Relaxed crystal structures

CaMn2As2 (P-3m1), relaxed in r2SCAN:
{"group": "P-3m1", "cell": {"a": 4.225, "c": 6.969}, "sites": [["Ca", "1a", 0, 0, 0], ["Mn", "2d", "1/3", "2/3", 0.3797], ["As", "2d", "1/3", "2/3", 0.7414]]}

Mn2ZnAs2 (P42/nmc), relaxed in r2SCAN:
{"group": "P4_2/nmc", "origin": 1, "cell": {"a": 4.14, "c": 11.743}, "sites": [["Zn", "2a", 0, 0, 0], ["Mn", "4c", 0, 0, 0.2555], ["As", "4d", 0, 0.5, 0.1234]]}

Mn2ZnAs2 (Cm), relaxed in r2SCAN:
{"group": "Cm", "cell": {"a": 7.279, "b": 3.945, "c": 6.635, "beta": 95.31}, "sites": [["Mn", "2a", 0, 0, 0], ["Mn", "2a", 0.404, 0, 0.3436], ["Zn", "2a", 0.6558, 0, 0.7432], ["As", "2a", 0.6932, 0, 0.143], ["As", "2a", 0.9636, 0, 0.6156]]}

Mn2ZnAs2 (P2/m), relaxed in r2SCAN:
{"group": "P2/m", "cell": {"a": 7.387, "b": 4.13, "c": 7.272, "beta": 113.38}, "sites": [["Zn", "2m", 0.8371, 0, 0.1022], ["Mn", "2m", 0.6015, 0, 0.3591], ["Mn", "2n", 0.1171, 0.5, 0.3813], ["As", "2m", 0.2286, 0, 0.2564], ["As", "2n", 0.7378, 0.5, 0.2414]]}
